Relaxed structures: P-62m TaN(10-11) on Cmc21 Bi2SiO5(100)

2 cells of TaN(10-11) on 2 of Bi2SiO5(100), with [1-210] along [001]; the film is strained by +2.3% and +2.1% in the plane and −1.0% along its normal. The learned potential PET-MAD placed the film on the substrate, for up to three pairs of terminations. DFT then relaxed up to 6 Å on each side of the interface, with the rest of the substrate held and the rest of the film rigid, and the same atoms of each slab alone.

The interface (24 Bi, 30 N, 60 O, 12 Si and 30 Ta atoms), relaxed in r2SCAN+rVV10:
156
Lattice="5.3101 0 0 0 10.934 0 0 0 50.4" pbc="T T F"
O 4.332 0.545 7.524
O 1.677 4.925 7.524
O 4.332 6.012 7.524
O 1.677 10.392 7.524
Bi 2.576 0.997 8.513
Bi 5.229 4.471 8.511
Bi 2.576 6.464 8.513
Bi 5.229 9.938 8.511
O 0.497 0.622 9.948
O 0.497 6.089 9.948
O 3.154 4.851 9.951
O 3.154 10.318 9.951
O 4.14 2.574 10.855
O 1.484 2.9 10.855
O 4.14 8.041 10.855
O 1.484 8.367 10.855
Si 0.269 1.761 11.066
Si 2.924 3.71 11.067
Si 0.269 7.228 11.066
Si 2.924 9.177 11.067
O 0.339 1.185 12.573
O 2.995 4.289 12.57
O 0.339 6.652 12.573
O 2.995 9.756 12.57
Bi 2.676 1.211 13.585
Bi 0.021 4.256 13.585
Bi 2.676 6.678 13.585
Bi 0.021 9.723 13.585
O 4.106 0.052 14.868
O 1.451 2.681 14.88
O 4.106 2.786 14.88
O 1.451 5.415 14.868
O 4.106 5.519 14.868
O 1.451 8.148 14.88
O 4.106 8.253 14.88
O 1.451 10.882 14.868
Bi 0.021 1.523 16.163
Bi 2.676 3.944 16.163
Bi 0.021 6.99 16.163
Bi 2.676 9.411 16.163
O 3.047 1.783 17.268
O 0.392 3.684 17.268
O 3.047 7.25 17.268
O 0.392 9.151 17.268
O 1.522 0.13 18.658
Si 2.939 0.979 18.658
Si 0.284 4.488 18.658
O 4.177 5.337 18.658
O 1.522 5.597 18.658
Si 2.939 6.446 18.658
Si 0.284 9.955 18.658
O 4.177 10.804 18.658
O 3.047 1.783 20.047
O 0.392 3.684 20.047
O 3.047 7.25 20.047
O 0.392 9.151 20.047
Bi 0.021 1.523 21.153
Bi 2.676 3.944 21.153
Bi 0.021 6.99 21.153
Bi 2.676 9.411 21.153
O 4.106 0.052 22.447
O 1.451 2.681 22.435
O 4.106 2.786 22.435
O 1.451 5.415 22.447
O 4.106 5.519 22.447
O 1.451 8.148 22.435
O 4.106 8.253 22.435
O 1.451 10.882 22.447
Bi 2.676 1.211 23.73
Bi 0.021 4.256 23.73
Bi 2.676 6.678 23.73
Bi 0.021 9.723 23.73
O 2.954 4.44 24.726
O 3.101 9.923 24.78
O 0.335 0.948 24.852
O 0.447 6.439 24.923
Si 2.854 3.698 26.145
Si 0.203 1.773 26.224
O 4.103 2.618 26.214
O 1.46 2.836 26.242
O 1.483 8.485 26.242
Si 2.971 9.166 26.189
Si 0.344 7.272 26.302
O 4.161 8.018 26.306
O 2.968 4.626 27.455
O 3.14 10.108 27.497
O 0.251 0.935 27.607
O 0.566 6.533 27.708
Bi 4.853 10.248 28.677
Bi 4.992 4.39 28.903
Bi 2.776 6.464 28.866
Bi 2.702 2.378 29.411
O 3.502 0.291 29.973
O 1.52 5.207 30.14
O 0.295 1.332 31.103
O 2.879 7.07 31.081
N 0.33 7.859 31.537
N 2.898 2.363 31.575
Ta 1.283 6.087 31.92
Ta 3.977 0.61 31.96
Ta 3.958 3.872 32.43
N 0.627 3.961 32.422
N 3.314 9.505 32.394
Ta 1.305 9.279 32.472
Ta 3.979 7.436 32.689
Ta 1.244 1.933 32.764
N 2.913 5.45 33.225
N 0.256 10.883 33.289
N 2.876 0.856 33.829
N 0.231 6.313 33.83
Ta 1.259 4.465 34.358
Ta 3.924 9.93 34.374
N 0.686 2.358 34.784
Ta 3.929 2.357 34.779
Ta 1.296 7.818 34.784
N 3.364 7.823 34.756
Ta 3.928 5.746 35.136
Ta 1.277 0.265 35.166
N 2.882 3.871 35.708
N 0.235 9.326 35.718
N 0.23 4.717 36.245
N 2.888 10.175 36.255
Ta 1.274 2.835 36.779
Ta 3.93 8.295 36.776
N 0.689 0.741 37.177
Ta 3.934 0.743 37.18
Ta 1.279 6.21 37.18
N 3.344 6.208 37.177
Ta 3.921 4.117 37.577
Ta 1.266 9.584 37.577
N 2.886 2.23 38.114
N 0.231 7.697 38.114
N 0.23 3.087 38.656
N 2.885 8.554 38.656
Ta 1.266 1.218 39.209
Ta 3.921 6.685 39.209
Ta 1.289 4.557 39.602
N 3.346 4.587 39.592
Ta 3.944 10.024 39.602
N 0.691 10.054 39.592
Ta 3.931 2.491 39.991
Ta 1.276 7.958 39.991
N 2.887 0.622 40.498
N 0.232 6.089 40.498
N 0.282 1.501 41.13
N 2.937 6.968 41.13
Ta 3.898 4.92 41.612
Ta 1.243 10.387 41.612
Ta 1.289 3.119 41.972
Ta 3.944 8.586 41.972
N 3.286 2.873 42.072
N 0.631 8.34 42.072
Ta 3.884 0.771 42.239
Ta 1.229 6.238 42.239
N 0.262 4.604 42.837
N 2.917 10.071 42.837

The strained slab of P-62m TaN(10-11) alone (30 N and 30 Ta atoms), relaxed in r2SCAN+rVV10:
60
Lattice="5.3101 0 0 0 10.934 0 0 0 25.6" pbc="T T F"
N 3.137 2.379 7.172
N 0.482 7.846 7.172
Ta 4.105 0.743 7.715
Ta 1.45 6.21 7.715
Ta 4.159 3.863 8.033
N 0.86 4.048 7.972
Ta 1.503 9.33 8.033
N 3.515 9.515 7.972
Ta 1.451 1.999 8.338
Ta 4.106 7.466 8.338
N 3.129 5.458 8.899
N 0.474 10.925 8.899
N 3.106 0.874 9.483
N 0.451 6.341 9.483
Ta 1.494 4.47 9.983
Ta 4.149 9.937 9.983
N 0.917 2.373 10.387
Ta 4.166 2.38 10.408
Ta 1.511 7.847 10.408
N 3.572 7.84 10.387
Ta 1.492 0.284 10.771
Ta 4.147 5.751 10.771
N 3.106 3.883 11.334
N 0.451 9.35 11.334
N 0.452 4.728 11.868
N 3.107 10.195 11.868
Ta 1.494 2.85 12.396
Ta 4.149 8.317 12.396
N 0.908 0.757 12.797
Ta 4.154 0.759 12.799
Ta 1.499 6.226 12.799
N 3.563 6.224 12.797
Ta 4.14 4.133 13.197
Ta 1.485 9.6 13.197
N 3.105 2.246 13.734
N 0.45 7.713 13.734
N 0.449 3.103 14.275
N 3.104 8.57 14.275
Ta 1.485 1.234 14.829
Ta 4.14 6.701 14.829
Ta 1.508 4.573 15.222
N 3.566 4.603 15.211
Ta 4.163 10.04 15.222
N 0.911 10.07 15.211
Ta 4.15 2.507 15.61
Ta 1.495 7.974 15.61
N 3.106 0.638 16.117
N 0.451 6.105 16.117
N 0.501 1.517 16.749
N 3.156 6.984 16.749
Ta 4.118 4.936 17.231
Ta 1.463 10.403 17.231
Ta 1.508 3.135 17.591
Ta 4.163 8.602 17.591
N 3.506 2.889 17.691
N 0.851 8.356 17.691
Ta 4.104 0.787 17.859
Ta 1.449 6.254 17.859
N 0.482 4.62 18.457
N 3.137 10.087 18.457
